Relaxed structures from a DFT study of Cu (Fm-3m); under a constant hydrostatic pressure of 8 GPa, in shear on (111) along [11-2]

They can include metastable forms, forms that only their symmetry keeps from distorting, and reference structures, such as a clean host or a free molecule. Many lattices were held, and may come from another functional.

The crystal (Cu), relaxed in r2SCAN with the lattice free, under a hydrostatic pressure of 8 GPa:
{"group": "Fm-3m", "cell": {"a": 3.521}, "sites": [["Cu", "4a", 0, 0, 0]]}

The crystal (Cu), relaxed in r2SCAN with its shear strain held at 1.4% and its other strains free, under a hydrostatic pressure of 8 GPa:
{"group": "C2/m", "cell": {"a": 4.293, "b": 2.497, "c": 2.504, "beta": 125.59}, "sites": [["Cu", "2a", 0, 0, 0]]}

The crystal (Cu), relaxed in r2SCAN with its shear strain held at 3.5% and its other strains free, under a hydrostatic pressure of 8 GPa:
{"group": "C2/m", "cell": {"a": 4.266, "b": 2.509, "c": 2.526, "beta": 126.12}, "sites": [["Cu", "2a", 0, 0, 0]]}

The crystal (Cu), relaxed in r2SCAN with its shear strain held at 7% and its other strains free, under a hydrostatic pressure of 8 GPa:
{"group": "C2/m", "cell": {"a": 4.225, "b": 2.53, "c": 2.563, "beta": 127.08}, "sites": [["Cu", "2a", 0, 0, 0]]}

The crystal (Cu), relaxed in r2SCAN with its shear strain held at 10.5% and its other strains free, under a hydrostatic pressure of 8 GPa:
{"group": "C2/m", "cell": {"a": 4.188, "b": 2.552, "c": 2.6, "beta": 128.11}, "sites": [["Cu", "2a", 0, 0, 0]]}

The crystal (Cu), relaxed in r2SCAN with its shear strain held at 14% and its other strains free, under a hydrostatic pressure of 8 GPa:
{"group": "C2/m", "cell": {"a": 4.156, "b": 2.575, "c": 2.637, "beta": 129.17}, "sites": [["Cu", "2a", 0, 0, 0]]}

The crystal (Cu), relaxed in r2SCAN with its shear strain held at 17.5% and its other strains free, under a hydrostatic pressure of 8 GPa:
{"group": "C2/m", "cell": {"a": 4.126, "b": 2.599, "c": 2.675, "beta": 130.25}, "sites": [["Cu", "2a", 0, 0, 0]]}

The crystal (Cu), relaxed in r2SCAN with its shear strain held at 12.25% and its other strains free, under a hydrostatic pressure of 8 GPa:
{"group": "C2/m", "cell": {"a": 4.171, "b": 2.564, "c": 2.618, "beta": 128.63}, "sites": [["Cu", "2a", 0, 0, 0]]}

The crystal (Cu), relaxed in r2SCAN with its shear strain held at 11.37% and its other strains free, under a hydrostatic pressure of 8 GPa:
{"group": "C2/m", "cell": {"a": 4.18, "b": 2.558, "c": 2.609, "beta": 128.37}, "sites": [["Cu", "2a", 0, 0, 0]]}

The crystal (Cu), relaxed in PBEsol with the lattice free, under a hydrostatic pressure of 8 GPa:
{"group": "Fm-3m", "cell": {"a": 3.512}, "sites": [["Cu", "4a", 0, 0, 0]]}

The crystal (Cu), relaxed in PBEsol with its shear strain held at 1.4% and its other strains free, under a hydrostatic pressure of 8 GPa:
{"group": "C2/m", "cell": {"a": 4.282, "b": 2.491, "c": 2.498, "beta": 125.59}, "sites": [["Cu", "2a", 0, 0, 0]]}

The crystal (Cu), relaxed in PBEsol with its shear strain held at 3.5% and its other strains free, under a hydrostatic pressure of 8 GPa:
{"group": "C2/m", "cell": {"a": 4.255, "b": 2.502, "c": 2.52, "beta": 126.11}, "sites": [["Cu", "2a", 0, 0, 0]]}

The crystal (Cu), relaxed in PBEsol with its shear strain held at 7% and its other strains free, under a hydrostatic pressure of 8 GPa:
{"group": "C2/m", "cell": {"a": 4.215, "b": 2.522, "c": 2.557, "beta": 127.07}, "sites": [["Cu", "2a", 0, 0, 0]]}

The crystal (Cu), relaxed in PBEsol with its shear strain held at 10.5% and its other strains free, under a hydrostatic pressure of 8 GPa:
{"group": "C2/m", "cell": {"a": 4.18, "b": 2.543, "c": 2.594, "beta": 128.1}, "sites": [["Cu", "2a", 0, 0, 0]]}

The crystal (Cu), relaxed in PBEsol with its shear strain held at 14% and its other strains free, under a hydrostatic pressure of 8 GPa:
{"group": "C2/m", "cell": {"a": 4.148, "b": 2.565, "c": 2.632, "beta": 129.16}, "sites": [["Cu", "2a", 0, 0, 0]]}

The crystal (Cu), relaxed in PBEsol with its shear strain held at 17.5% and its other strains free, under a hydrostatic pressure of 8 GPa:
{"group": "C2/m", "cell": {"a": 4.119, "b": 2.588, "c": 2.67, "beta": 130.24}, "sites": [["Cu", "2a", 0, 0, 0]]}

The crystal (Cu), relaxed in PBEsol with its shear strain held at 12.25% and its other strains free, under a hydrostatic pressure of 8 GPa:
{"group": "C2/m", "cell": {"a": 4.164, "b": 2.554, "c": 2.613, "beta": 128.62}, "sites": [["Cu", "2a", 0, 0, 0]]}

The crystal (Cu), relaxed in RPBE with the lattice free, under a hydrostatic pressure of 8 GPa:
{"group": "Fm-3m", "cell": {"a": 3.605}, "sites": [["Cu", "4a", 0, 0, 0]]}

The crystal (Cu), relaxed in RPBE with its shear strain held at 1.4% and its other strains free, under a hydrostatic pressure of 8 GPa:
{"group": "C2/m", "cell": {"a": 4.395, "b": 2.556, "c": 2.563, "beta": 125.59}, "sites": [["Cu", "2a", 0, 0, 0]]}

The crystal (Cu), relaxed in RPBE with its shear strain held at 3.5% and its other strains free, under a hydrostatic pressure of 8 GPa:
{"group": "C2/m", "cell": {"a": 4.367, "b": 2.568, "c": 2.586, "beta": 126.11}, "sites": [["Cu", "2a", 0, 0, 0]]}

The crystal (Cu), relaxed in RPBE with its shear strain held at 7% and its other strains free, under a hydrostatic pressure of 8 GPa:
{"group": "C2/m", "cell": {"a": 4.325, "b": 2.588, "c": 2.624, "beta": 127.07}, "sites": [["Cu", "2a", 0, 0, 0]]}

The crystal (Cu), relaxed in RPBE with its shear strain held at 10.5% and its other strains free, under a hydrostatic pressure of 8 GPa:
{"group": "C2/m", "cell": {"a": 4.289, "b": 2.61, "c": 2.663, "beta": 128.09}, "sites": [["Cu", "2a", 0, 0, 0]]}

The crystal (Cu), relaxed in RPBE with its shear strain held at 17.5% and its other strains free, under a hydrostatic pressure of 8 GPa:
{"group": "C2/m", "cell": {"a": 4.229, "b": 2.656, "c": 2.741, "beta": 130.24}, "sites": [["Cu", "2a", 0, 0, 0]]}

The crystal (Cu), relaxed in RPBE with its shear strain held at 12.25% and its other strains free, under a hydrostatic pressure of 8 GPa:
{"group": "C2/m", "cell": {"a": 4.273, "b": 2.621, "c": 2.682, "beta": 128.62}, "sites": [["Cu", "2a", 0, 0, 0]]}

The crystal (Cu), relaxed in RPBE with its shear strain held at 15.75% and its other strains free, under a hydrostatic pressure of 8 GPa:
{"group": "C2/m", "cell": {"a": 4.243, "b": 2.644, "c": 2.722, "beta": 129.7}, "sites": [["Cu", "2a", 0, 0, 0]]}

The crystal (Cu), relaxed in RPBE with its shear strain held at 14% and its other strains free, under a hydrostatic pressure of 8 GPa:
{"group": "C2/m", "cell": {"a": 4.258, "b": 2.632, "c": 2.702, "beta": 129.16}, "sites": [["Cu", "2a", 0, 0, 0]]}
